Relaxed structures from a DFT study of an O vacancy near the interface of HfO2/SiO2 on Si0.75Ge0.25(001) strained to Si

They can include metastable forms and reference structures, such as a clean host or a free molecule. Learned potentials proposed many of the starting structures, and made any amorphous part.

A reaction's end (Ge22H6Hf33O129Si100), relaxed in r2SCAN:
290
Lattice="10.8885 0 0 0 10.8885 0 1.0626 -0.3853 38.1647" pbc="T T T"
O 2.841 2.745 0.083
O 8.309 8.117 0.135
Si 4.045 3.845 0.231
Si 9.472 9.254 0.211
Si 1.589 1.732 0.329
Si 1.993 7.039 0.297
Si 4.066 9.37 0.291
Si 7.201 6.963 0.408
Si 7.497 1.784 0.491
Si 9.137 3.551 0.494
Ge 2.818 0.037 1.548
Si 0.238 8.116 1.507
Si 8.506 0.031 1.643
Si 5.671 2.751 1.615
Si 3.061 5.485 1.644
Ge 5.582 8.158 1.639
Ge 8.294 5.368 1.74
Ge 0.061 2.73 1.771
Si 4.288 1.352 2.944
Ge 1.552 4.186 3.004
Si 9.802 6.765 2.968
Si 1.513 9.498 2.978
Ge 7.014 9.59 2.978
Si 6.909 4.066 3.142
Si 4.328 6.781 3.117
Si 9.761 1.268 3.183
Si 5.605 0.015 4.38
Ge 2.925 2.71 4.365
Si 8.338 2.687 4.436
Si 0.193 5.48 4.44
Ge 8.395 8.132 4.355
Si 2.904 8.174 4.377
Si 5.641 5.444 4.522
Si 0.25 10.814 4.481
Si 1.585 1.338 5.813
Si 6.968 1.338 5.761
Si 4.25 4.076 5.796
Si 9.728 4.067 5.787
Si 1.557 6.825 5.762
Si 7.034 6.8 5.83
Si 4.279 9.52 5.776
Si 9.731 9.488 5.786
Ge 8.343 -0.03 7.148
Si 2.962 0.01 7.178
Si 0.202 2.7 7.167
Ge 5.603 2.684 7.154
Si 8.401 5.441 7.179
Ge 2.893 5.452 7.17
Ge 11.058 8.112 7.181
Si 5.649 8.163 7.172
Si 9.73 1.334 8.533
Ge 6.994 4.082 8.548
Ge 1.558 9.534 8.548
Si 4.292 1.335 8.604
Si 1.533 4.072 8.558
Si 4.305 6.789 8.551
Si 9.714 6.761 8.615
Si 6.997 9.499 8.576
Si 11.029 -0.033 9.921
Si 2.937 2.756 9.909
Si 5.62 5.43 9.943
Si 5.685 -0.013 9.961
Ge 8.353 2.659 9.959
Si 11.079 5.4 9.969
Ge 2.946 8.142 9.963
Si 8.353 8.151 9.958
Si 1.538 1.366 11.145
Si 9.69 4.056 11.315
Si 1.549 6.765 11.332
Si 6.969 6.787 11.286
Si 4.336 9.535 11.307
Si 7.02 1.294 11.421
Si 4.306 4.069 11.358
Si 9.693 9.509 11.37
Ge 2.923 0.084 12.544
Ge 11.043 2.594 12.59
Ge 8.306 5.422 12.697
Si 2.957 5.477 12.698
Ge 5.649 8.143 12.733
Si 11.092 8.143 12.695
Si 5.658 2.677 12.758
Si 8.37 -0.057 12.852
Ge 1.559 4.017 13.904
Si 1.609 9.58 13.92
Si 4.284 1.305 14.096
Si 9.715 6.799 14.068
Si 9.839 1.238 14.177
Si 6.978 4.025 14.165
Si 4.21 6.854 14.168
Ge 7 9.464 14.32
Si 10.916 5.188 15.225
H 10.094 9.173 15.164
Si 2.666 2.489 15.284
Si 8.732 2.927 15.346
Si 3.262 8.728 15.333
Si 5.791 5.675 15.421
Si 5.05 10.372 15.393
Si 0.619 0.094 15.556
Si 8.176 7.765 15.596
H 9.72 9.669 15.602
O 9.811 4.091 15.813
O 7.029 6.648 15.832
O 1.659 1.339 15.867
H 0.799 5.822 16.313
O 3.082 3.353 16.597
O 8.183 2.2 16.706
H 5.299 -0.107 16.806
O 2.464 8.669 16.803
O 5.072 5.411 16.861
O 8.712 8.037 17.132
Si 1.246 9.557 17.483
O 6.454 3.582 18.044
Si 2.592 3.454 18.137
O 11.051 8.53 18.142
Si 7.859 2.785 18.179
O 1.065 4.044 18.226
O 10.119 6.034 18.171
Si 5.303 4.694 18.279
Si 9.736 7.603 18.315
O 9.206 3.598 18.631
O 1.911 10.386 18.72
O 2.684 1.994 18.791
O 3.815 4.296 18.82
Si 10.511 4.583 18.805
O 7.481 1.587 19.17
O 5.962 5.622 19.435
Si 2.037 0.815 19.659
O 9.02 7.824 19.781
O 11.421 1.324 20.034
O 6.651 10.132 20.14
Si 7.528 0.597 20.43
O 10.729 4.786 20.383
O 9.116 0.276 20.625
O 2.883 0.569 21.011
Si 6.387 5.227 20.952
Si 10.382 1.065 21.219
O 7.828 4.565 21.228
Si 9.191 8.037 21.383
Hf 5.99 8.841 21.46
O 5.281 4.195 21.575
O 6.382 6.698 21.66
O 7.066 1.256 21.821
O 3.241 5.784 21.813
O 10.361 8.99 21.764
Hf 9.713 4.499 21.984
O 4.146 8.255 22.037
O 10.022 2.45 22.062
O 9.308 6.617 22.221
O 7.846 8.614 22.206
O 2.854 3.159 22.299
Si 3.883 4.39 22.331
O 1.546 7.727 22.307
O 11.056 0.317 22.491
Si 3.009 7.21 22.524
O 5.381 10.307 22.733
Hf 3.138 1.054 22.918
O 11.291 4.841 23.301
Hf 0.694 9.262 23.289
O 2.586 9.982 23.445
Hf 7.575 6.665 23.484
Hf 6.57 0.872 23.701
O 4.888 1.973 23.74
O 1.597 1.839 23.887
O 3.835 4.621 23.991
O 6.468 5.032 23.968
Hf 10.434 1.566 24.114
O 8.857 4.89 24.098
O 8.408 2.002 24.171
O 3.342 7.229 24.2
O 5.875 7.636 24.2
Hf 1.846 3.852 24.325
Hf 4.434 9.217 24.286
O 11.46 7.849 24.819
Hf 10.426 6.054 24.89
O 8.727 7.472 24.942
O 10.636 10.625 24.888
O 6.221 10.161 25.048
Hf 5.035 5.939 25.134
O 3.717 0.346 25.225
Hf 7.499 3.629 25.165
O 10.998 3.094 25.411
O 1.376 5.498 25.622
O 6.573 1.69 25.702
Hf 4.533 2.21 25.877
O 2.713 3.033 26.052
O 5.582 4.027 26.076
Hf 2.154 7.332 26.167
O 3.713 8.785 26.189
O 6.697 6.283 26.475
O 3.756 6.035 26.66
O 8.603 9.783 26.679
O 9.784 6.007 26.762
Hf 6.817 -0.236 26.914
Hf 8.294 7.598 26.938
Hf 10.521 10.436 26.943
O 1.456 0.79 27.005
O 1.277 9.132 27.027
O 7.991 3.768 27.058
Hf 3.019 10.485 27.067
O 9.924 1.468 27.186
Hf 0.935 2.729 27.309
O 4.69 0.901 27.512
O 6.495 8.825 27.713
Hf 6.504 4.925 28.042
O 1.941 6.914 28.227
O 9.966 7.951 28.18
O 7.265 1.142 28.345
O 10.386 3.925 28.356
Hf 8.873 2.506 28.532
O 2.237 3.797 28.474
O 4.901 3.674 28.6
Hf 3.372 5.48 28.645
O 8.016 6.179 28.702
Hf 9.948 5.863 28.908
O 5.218 6.395 28.999
O 2.765 9.728 29.03
O 10.615 10.343 29.026
Hf 0.826 8.519 29.135
Hf 5.594 1.889 29.355
O 0.917 1.875 29.502
Hf 5.762 8.332 29.543
O 7.292 3.476 29.556
O 5.409 10.487 29.812
O 3.726 1.513 30.049
O 11.063 6.94 30.27
O 9.27 1.886 30.426
Hf 2.352 2.973 30.353
O 2.904 5.115 30.533
O 7.375 8.198 30.524
Hf 10.893 0.495 30.739
Hf 3.61 10.367 30.677
O 9.529 4.669 30.892
O 4.402 8.473 31.046
O 0.901 9.364 31.044
O 5.844 2.509 31.392
Hf 7.921 3.245 31.549
O 1.94 0.857 31.753
O 1.048 3.692 31.803
Si 10.567 4.504 32.111
Si 7.701 8.403 32.093
O 3.493 3.38 32.225
O 7.065 4.929 32.225
Hf 11.153 7.87 32.3
O 9.873 0.096 32.428
O 2.383 7.213 32.413
O 9.162 7.842 32.361
O 7.452 9.953 32.457
Hf 2.504 5.184 32.61
Si 4.824 2.6 32.667
O 7.796 1.705 32.781
O 11.224 5.814 32.778
O 6.491 7.591 32.913
O 3.202 9.835 32.854
O 4.254 1.114 33.031
Si 8.398 0.245 33.071
Si 2.739 0.474 33.141
O 4.714 5.942 33.09
Hf 4.043 7.949 33.117
O 9.748 3.581 33.208
Si 6.364 5.937 33.241
O 5.43 3.314 34.004
O 11.185 8.715 34.095
O 1.913 0.775 34.458
O 2.43 5.179 34.571
O 8.253 0.054 34.693
O 7.172 5.831 34.656
Si 9.967 3.424 34.871
O 3.405 7.592 34.973
O 11.495 2.877 35.209
O 8.777 2.493 35.41
O 9.626 4.902 35.414
O 9.246 7.456 35.399
O 3.476 2.532 35.481
Si 5.103 2.785 35.53
Si 10.746 8.123 35.523
Si 1.943 1.953 35.584
Si 8.476 6.047 35.614
Si 2.429 6.427 35.597
Si 7.795 1.225 35.707
O 6.182 1.551 35.658
O 11.809 6.957 35.876
O 5.437 3.77 36.789
O 10.806 9.189 36.779
O 1.847 1.256 37.043
O 2.834 5.844 37.064
O 7.861 5.962 37.115
O 8.116 0.753 37.209
H 10.698 3.602 37.341
H 5.785 9.559 37.251
O 4.015 7.888 37.977

A reaction's end (Ge22H6Hf33O129Si100), relaxed in r2SCAN:
290
Lattice="10.8885 0 0 0 10.8885 0 1.0626 -0.3853 38.1647" pbc="T T T"
O 2.817 2.783 0.08
O 8.282 8.158 0.122
Si 4.026 3.877 0.225
Si 9.454 9.286 0.199
Si 1.571 1.765 0.327
Si 1.971 7.07 0.295
Si 4.034 9.408 0.273
Si 7.181 6.998 0.396
Si 7.477 1.819 0.487
Si 9.111 3.592 0.48
Ge 2.795 0.073 1.542
Si 0.213 8.15 1.498
Si 8.487 0.067 1.631
Si 5.648 2.787 1.608
Si 3.043 5.521 1.637
Ge 5.556 8.198 1.615
Ge 8.271 5.408 1.732
Ge 10.925 2.775 1.753
Si 4.258 1.392 2.936
Ge 1.522 4.23 2.99
Si 9.773 6.809 2.961
Si 1.483 9.539 2.967
Ge 6.983 9.633 2.958
Si 6.88 4.11 3.131
Si 4.303 6.829 3.102
Si 9.732 1.319 3.163
Ge 8.361 8.179 4.341
Si 5.575 0.056 4.366
Si 8.31 2.732 4.42
Ge 2.89 2.753 4.351
Si 0.165 5.524 4.429
Si 2.876 8.216 4.363
Si 0.215 -0.02 4.457
Si 5.611 5.494 4.506
Si 6.935 1.387 5.743
Si 1.528 6.871 5.747
Si 1.539 1.388 5.796
Si 4.213 4.127 5.772
Si 9.692 4.117 5.773
Si 6.997 6.853 5.817
Si 4.244 9.567 5.763
Si 9.692 9.552 5.76
Ge 8.299 0.02 7.135
Ge 5.568 2.74 7.125
Ge 11.03 8.185 7.141
Si 2.915 0.06 7.152
Si 11.047 2.751 7.156
Ge 2.859 5.493 7.157
Si 8.365 5.495 7.16
Si 5.609 8.211 7.164
Si 9.678 1.389 8.52
Si 1.492 4.121 8.549
Ge 6.946 4.143 8.526
Si 4.266 6.833 8.54
Ge 1.526 9.583 8.537
Si 4.24 1.396 8.558
Si 9.678 6.851 8.559
Si 6.945 9.559 8.57
Si 5.596 0.048 9.927
Si 10.984 0.018 9.896
Ge 8.287 2.716 9.938
Si 2.908 2.801 9.894
Si 5.581 5.485 9.941
Si 11.046 5.514 9.904
Si 8.314 8.203 9.932
Ge 2.913 8.182 9.956
Si 1.515 1.392 11.117
Si 9.631 4.197 11.198
Si 1.512 6.823 11.338
Si 6.935 6.851 11.28
Si 4.297 9.572 11.309
Si 9.646 9.562 11.342
Si 6.895 1.366 11.379
Si 4.256 4.13 11.358
Ge 11.037 2.791 12.398
Ge 2.833 0.053 12.559
Si 8.248 0.002 12.74
Si 2.937 5.548 12.719
Ge 8.261 5.474 12.682
Si 11.038 8.194 12.693
Si 5.565 2.739 12.791
Ge 5.661 8.223 12.752
Si 9.669 1.499 13.796
Ge 1.525 4.063 13.883
Si 1.51 9.583 14.015
Si 4.176 1.3 14.082
Si 9.684 6.836 14.054
Si 6.908 4.122 14.181
Si 4.214 6.941 14.185
Ge 7.025 9.547 14.373
Si 11.108 0.298 15.118
Si 2.484 2.408 15.24
Si 10.877 5.214 15.208
Si 8.669 2.989 15.278
Si 3.246 8.758 15.416
Si 5.019 10.428 15.406
Si 5.808 5.791 15.483
Si 8.256 7.825 15.649
O 1.321 1.363 15.756
O 9.771 4.114 15.783
O 7.029 6.785 15.951
H 10.204 10.621 16.149
H 0.771 5.822 16.307
O 8.228 2.144 16.616
O 3.009 3.17 16.573
H 5.248 -0.012 16.811
O 5.088 5.375 16.89
O 2.689 8.492 16.972
O 9.011 8.034 17.11
H 0.925 10.277 17.161
Si 1.579 9.232 17.921
O 6.525 3.512 17.974
Si 7.902 2.667 18.117
Si 2.612 3.224 18.135
O 10.113 5.855 18.164
O 1.105 3.855 18.284
Si 5.332 4.566 18.263
Si 9.886 7.449 18.362
O 11.334 8.178 18.422
O 9.262 3.417 18.634
O 2.714 1.722 18.72
O 3.871 4.049 18.779
Si 10.545 4.424 18.816
O 7.485 1.47 19.1
O 2.283 9.999 19.174
O 5.953 5.476 19.453
Si 2.217 0.623 19.788
O 9.081 7.701 19.778
O 0.674 1.071 20.079
O 6.704 10.054 20.14
Si 7.569 0.531 20.405
O 10.749 4.684 20.387
O 9.166 0.236 20.584
Si 6.407 5.139 20.973
O 3.09 0.624 21.132
Si 10.448 0.963 21.22
O 7.856 4.493 21.256
Si 9.252 7.952 21.375
Hf 6.039 8.779 21.468
O 5.311 4.115 21.629
O 6.406 6.626 21.65
O 10.413 8.922 21.747
O 7.116 1.195 21.8
O 3.302 5.74 21.836
O 10.101 2.372 22.032
Hf 9.747 4.415 21.998
O 4.187 8.22 22.058
O 9.366 6.542 22.23
O 7.902 8.529 22.19
O 1.591 7.671 22.32
O 2.869 3.138 22.391
Si 3.923 4.348 22.389
O 11.058 0.235 22.535
Si 3.057 7.167 22.54
O 5.463 10.247 22.748
Hf 3.195 1.033 23.046
O 11.317 4.787 23.315
Hf 0.731 9.203 23.298
Hf 7.62 6.609 23.474
O 2.619 9.932 23.475
Hf 6.621 0.84 23.698
O 4.96 1.963 23.774
O 1.598 1.797 23.924
O 3.872 4.598 24.041
O 6.502 4.995 23.988
Hf 10.461 1.514 24.131
O 8.89 4.841 24.11
O 8.439 1.979 24.151
O 3.386 7.193 24.216
O 5.924 7.599 24.193
Hf 4.485 9.17 24.283
Hf 1.872 3.815 24.354
O 11.489 7.805 24.829
Hf 10.456 6.009 24.899
O 8.755 7.424 24.941
O 10.655 10.58 24.913
O 6.244 10.142 25.065
O 3.745 0.347 25.219
Hf 7.537 3.594 25.179
Hf 5.079 5.919 25.155
O 11.018 3.062 25.436
O 1.409 5.467 25.637
O 6.629 1.657 25.722
Hf 4.589 2.197 25.919
O 2.752 2.987 26.071
O 5.627 4.006 26.1
Hf 2.188 7.303 26.176
O 3.747 8.765 26.187
O 6.725 6.263 26.496
O 3.791 6.013 26.675
O 8.625 9.744 26.688
O 9.81 5.975 26.771
Hf 6.845 -0.261 26.929
Hf 8.325 7.568 26.942
O 1.477 0.755 27.014
O 1.31 9.102 27.032
Hf 10.543 10.396 26.961
O 8.026 3.745 27.074
Hf 3.045 10.459 27.064
O 9.942 1.43 27.202
Hf 0.959 2.694 27.325
O 4.725 0.86 27.521
O 6.511 8.801 27.724
Hf 6.535 4.897 28.058
O 1.972 6.886 28.236
O 10.005 7.929 28.175
O 7.292 1.112 28.368
O 10.414 3.896 28.369
Hf 8.899 2.479 28.545
O 2.262 3.771 28.483
O 4.929 3.635 28.598
Hf 3.401 5.45 28.654
O 8.049 6.158 28.711
Hf 9.978 5.838 28.913
O 5.247 6.362 29.017
O 2.796 9.706 29.024
O 10.64 10.314 29.044
Hf 0.86 8.494 29.142
Hf 5.621 1.856 29.376
O 0.939 1.848 29.508
O 7.316 3.452 29.568
Hf 5.777 8.309 29.55
O 5.429 10.472 29.836
O 3.743 1.492 30.056
O 11.088 6.922 30.276
O 9.298 1.869 30.441
Hf 2.369 2.951 30.363
O 2.923 5.094 30.541
O 7.394 8.187 30.525
Hf 3.621 10.348 30.683
Hf 10.914 0.474 30.751
O 9.547 4.658 30.891
O 4.409 8.452 31.048
O 0.941 9.346 31.051
O 5.859 2.495 31.402
Hf 7.942 3.231 31.558
O 1.96 0.845 31.76
O 1.06 3.676 31.809
Si 10.583 4.493 32.111
Si 7.718 8.387 32.095
O 3.504 3.363 32.233
O 7.077 4.916 32.223
Hf 11.171 7.856 32.302
O 9.888 0.074 32.438
O 2.396 7.199 32.419
O 9.178 7.823 32.36
O 7.469 9.934 32.468
Hf 2.519 5.171 32.616
Si 4.838 2.59 32.675
O 7.812 1.688 32.784
O 11.239 5.8 32.782
O 6.502 7.575 32.907
O 3.223 9.826 32.862
O 4.271 1.105 33.049
Si 8.413 0.228 33.079
O 4.723 5.928 33.091
Hf 4.058 7.937 33.119
Si 2.758 0.464 33.15
O 9.75 3.576 33.204
Si 6.373 5.922 33.237
O 5.439 3.318 34.006
O 11.194 8.717 34.089
O 1.922 0.77 34.461
O 2.436 5.176 34.578
O 8.257 0.051 34.703
O 7.178 5.823 34.652
Si 9.967 3.424 34.868
O 3.414 7.588 34.974
O 11.495 2.876 35.201
O 8.773 2.498 35.404
O 9.63 4.905 35.407
O 9.251 7.46 35.389
O 3.476 2.536 35.477
Si 5.103 2.792 35.53
Si 10.749 8.13 35.517
Si 1.944 1.955 35.578
Si 8.481 6.051 35.607
Si 2.43 6.43 35.597
Si 7.791 1.23 35.705
O 6.178 1.556 35.658
O 11.812 6.965 35.873
O 5.431 3.785 36.783
O 10.802 9.204 36.766
O 1.838 1.268 37.04
O 2.828 5.856 37.069
O 7.861 5.976 37.106
O 8.105 0.77 37.211
H 5.741 9.599 37.228
H 10.669 3.641 37.325
O 3.978 7.927 37.967

A reaction's end (Ge22H6Hf33O129Si100), relaxed in r2SCAN:
290
Lattice="10.8885 0 0 0 10.8885 0 1.0626 -0.3853 38.1647" pbc="T T T"
O 2.848 2.74 0.081
O 8.317 8.11 0.135
Si 4.051 3.841 0.23
Si 9.479 9.249 0.211
Si 1.596 1.727 0.327
Si 2 7.035 0.296
Si 4.075 9.365 0.29
Si 7.208 6.958 0.408
Si 7.504 1.78 0.49
Si 9.146 3.546 0.493
Ge 2.827 0.032 1.545
Si 0.247 8.113 1.506
Si 8.513 0.026 1.641
Si 5.678 2.748 1.614
Si 3.068 5.48 1.643
Ge 5.591 8.153 1.64
Ge 8.303 5.363 1.739
Ge 0.069 2.724 1.771
Si 4.297 1.346 2.943
Ge 1.561 4.179 3.003
Si 9.812 6.76 2.966
Si 1.524 9.493 2.977
Ge 7.024 9.584 2.978
Si 6.919 4.061 3.141
Si 4.337 6.775 3.116
Si 9.769 1.262 3.182
Si 5.614 0.01 4.379
Ge 2.935 2.703 4.365
Si 8.348 2.681 4.434
Si 0.203 5.475 4.439
Ge 8.406 8.127 4.354
Si 2.914 8.168 4.376
Si 5.651 5.439 4.521
Si 0.26 10.808 4.479
Si 1.594 1.331 5.812
Si 6.978 1.332 5.761
Si 4.261 4.07 5.795
Si 9.739 4.061 5.786
Si 1.569 6.818 5.761
Si 7.046 6.795 5.83
Si 4.29 9.513 5.774
Si 9.744 9.48 5.786
Ge 8.357 -0.034 7.145
Si 2.972 0.003 7.176
Si 0.212 2.695 7.167
Ge 5.613 2.678 7.154
Ge 2.906 5.445 7.169
Si 8.413 5.434 7.178
Ge 11.07 8.103 7.182
Si 5.661 8.158 7.172
Si 9.741 1.329 8.533
Ge 7.006 4.077 8.546
Ge 1.573 9.524 8.547
Si 4.301 1.328 8.601
Si 1.547 4.064 8.559
Si 9.73 6.748 8.616
Si 4.32 6.781 8.551
Si 7.012 9.494 8.572
Si 11.043 -0.04 9.916
Si 2.948 2.748 9.912
Si 5.634 5.422 9.945
Si 5.699 -0.015 9.953
Ge 8.363 2.656 9.96
Si 11.096 5.388 9.975
Ge 2.961 8.13 9.963
Si 8.368 8.142 9.951
Si 1.549 1.355 11.148
Si 9.706 4.041 11.322
Si 1.566 6.755 11.339
Si 6.99 6.78 11.284
Si 4.359 9.527 11.297
Si 7.022 1.297 11.419
Si 4.317 4.063 11.361
Si 9.708 9.501 11.36
Ge 2.949 0.075 12.533
Ge 11.047 2.565 12.605
Ge 8.332 5.425 12.699
Si 2.972 5.463 12.709
Ge 5.672 8.139 12.726
Si 11.11 8.142 12.689
Si 8.373 -0.066 12.827
Si 5.665 2.68 12.771
Ge 1.57 3.994 13.908
Si 1.645 9.559 13.904
Si 4.29 1.292 14.101
Si 9.752 6.803 14.068
Si 9.825 1.19 14.188
Si 7.003 4.03 14.166
Si 4.245 6.846 14.162
Ge 7.027 9.47 14.309
Si 10.929 5.17 15.226
Si 2.644 2.441 15.291
Si 8.738 2.907 15.349
Si 3.296 8.714 15.324
Si 5.841 5.701 15.423
Si 5.075 10.363 15.388
Si 0.612 0.019 15.525
Si 8.23 7.793 15.576
O 9.825 4.068 15.806
O 7.076 6.682 15.847
O 1.62 1.294 15.862
H 0.81 5.799 16.319
O 3.066 3.301 16.605
O 8.165 2.203 16.709
H 5.324 -0.118 16.802
O 5.09 5.441 16.85
O 2.503 8.656 16.798
O 8.821 8.098 17.079
Si 1.268 9.518 17.479
H 9.051 10.707 17.631
O 6.444 3.599 18.028
Si 2.58 3.453 18.14
Si 7.842 2.795 18.18
O 1.052 4.043 18.221
O 10.095 6.025 18.154
O 11.13 8.474 18.193
H 9.425 -0.102 18.266
Si 5.296 4.713 18.267
Si 9.77 7.606 18.306
O 9.195 3.595 18.631
O 1.92 10.405 18.685
O 2.672 2.016 18.839
O 3.802 4.319 18.793
Si 10.498 4.583 18.798
O 7.445 1.621 19.192
O 5.952 5.63 19.433
Si 2.018 0.809 19.662
O 9.023 7.835 19.758
O 11.388 1.289 20.026
O 6.62 10.155 20.147
Si 7.488 0.623 20.445
O 10.72 4.794 20.374
O 9.073 0.296 20.663
Si 6.376 5.233 20.949
O 2.851 0.552 21.021
Si 10.361 1.068 21.229
O 7.819 4.572 21.227
Si 9.185 8.045 21.364
Hf 5.975 8.848 21.46
O 5.269 4.199 21.57
O 6.368 6.703 21.657
O 10.358 8.996 21.748
O 7.019 1.286 21.829
O 3.228 5.785 21.812
Hf 9.707 4.508 21.979
O 4.132 8.258 22.034
O 10.021 2.46 22.064
O 9.299 6.625 22.205
O 7.839 8.62 22.187
O 2.847 3.159 22.299
Si 3.873 4.392 22.329
O 1.533 7.726 22.309
O 11.034 0.319 22.5
Si 2.997 7.212 22.523
O 5.367 10.31 22.738
Hf 3.126 1.052 22.923
O 11.285 4.847 23.297
Hf 0.68 9.263 23.287
Hf 7.568 6.67 23.475
O 2.571 9.98 23.452
Hf 6.554 0.877 23.709
O 4.872 1.978 23.75
O 1.585 1.841 23.888
O 3.826 4.625 23.989
O 6.461 5.038 23.963
Hf 10.423 1.568 24.123
O 8.85 4.895 24.09
O 8.397 2.002 24.17
O 3.333 7.231 24.199
O 5.867 7.64 24.194
Hf 1.838 3.854 24.324
Hf 4.422 9.217 24.289
O 11.45 7.851 24.819
Hf 10.418 6.055 24.889
O 8.718 7.474 24.936
O 10.627 10.626 24.892
Hf 5.028 5.943 25.131
O 6.208 10.162 25.053
O 3.705 0.348 25.227
Hf 7.491 3.633 25.161
O 10.989 3.101 25.412
O 1.369 5.5 25.621
O 6.564 1.694 25.705
Hf 4.524 2.214 25.883
O 2.703 3.036 26.051
O 5.575 4.031 26.07
Hf 2.146 7.333 26.166
O 3.706 8.785 26.192
O 6.69 6.284 26.472
O 3.749 6.037 26.658
O 8.594 9.784 26.678
O 9.774 6.008 26.76
Hf 6.806 -0.237 26.918
Hf 8.286 7.599 26.935
Hf 10.512 10.436 26.945
O 1.448 0.792 27.006
O 1.269 9.134 27.027
O 7.985 3.769 27.054
Hf 3.01 10.485 27.068
O 9.916 1.469 27.183
Hf 0.928 2.731 27.309
O 4.684 0.898 27.513
O 6.489 8.821 27.713
Hf 6.497 4.926 28.038
O 1.934 6.914 28.226
O 9.96 7.952 28.178
O 7.26 1.142 28.345
O 10.379 3.927 28.354
Hf 8.866 2.507 28.531
O 2.232 3.798 28.473
O 4.896 3.669 28.591
Hf 3.365 5.481 28.643
O 8.008 6.181 28.7
Hf 9.94 5.865 28.907
O 5.211 6.392 28.998
O 2.757 9.728 29.03
O 10.608 10.344 29.027
Hf 0.819 8.52 29.136
Hf 5.59 1.89 29.354
O 0.912 1.877 29.502
Hf 5.759 8.328 29.545
O 7.287 3.478 29.554
O 5.405 10.484 29.809
O 3.722 1.511 30.049
O 11.056 6.941 30.269
O 9.265 1.887 30.424
Hf 2.348 2.972 30.352
O 2.901 5.113 30.532
O 7.372 8.195 30.525
Hf 10.889 0.496 30.739
Hf 3.607 10.366 30.676
O 9.524 4.669 30.892
O 4.398 8.471 31.045
O 0.895 9.364 31.044
O 5.84 2.51 31.39
Hf 7.917 3.245 31.547
O 1.937 0.857 31.752
O 1.044 3.691 31.802
Si 10.564 4.503 32.11
Si 7.698 8.403 32.094
O 3.49 3.379 32.225
O 7.063 4.93 32.225
Hf 11.15 7.87 32.3
O 9.869 0.098 32.428
O 2.38 7.213 32.413
O 9.159 7.844 32.364
O 7.449 9.954 32.455
Hf 2.501 5.184 32.609
Si 4.821 2.6 32.667
O 7.792 1.706 32.781
O 11.221 5.813 32.777
O 6.488 7.592 32.914
O 3.199 9.835 32.852
O 4.251 1.113 33.029
Si 8.394 0.246 33.069
Si 2.737 0.473 33.14
O 4.712 5.942 33.09
Hf 4.04 7.949 33.117
O 9.746 3.58 33.207
Si 6.362 5.937 33.242
O 5.429 3.313 34.003
O 11.185 8.713 34.095
O 1.913 0.774 34.458
O 2.429 5.177 34.57
O 8.25 0.053 34.692
O 7.171 5.831 34.656
Si 9.967 3.422 34.87
O 3.403 7.591 34.973
O 11.496 2.875 35.208
O 8.778 2.491 35.41
O 9.626 4.9 35.413
O 9.247 7.455 35.399
O 3.477 2.531 35.48
Si 5.104 2.784 35.529
Si 10.747 8.12 35.524
Si 1.944 1.951 35.583
Si 8.476 6.045 35.613
Si 2.429 6.425 35.596
Si 7.795 1.223 35.707
O 6.183 1.55 35.658
O 11.809 6.954 35.877
O 5.44 3.769 36.788
O 10.809 9.187 36.779
O 1.85 1.254 37.043
O 2.837 5.842 37.063
O 7.864 5.959 37.115
O 8.118 0.75 37.209
H 5.794 9.553 37.25
H 10.707 3.597 37.34
O 4.025 7.881 37.976
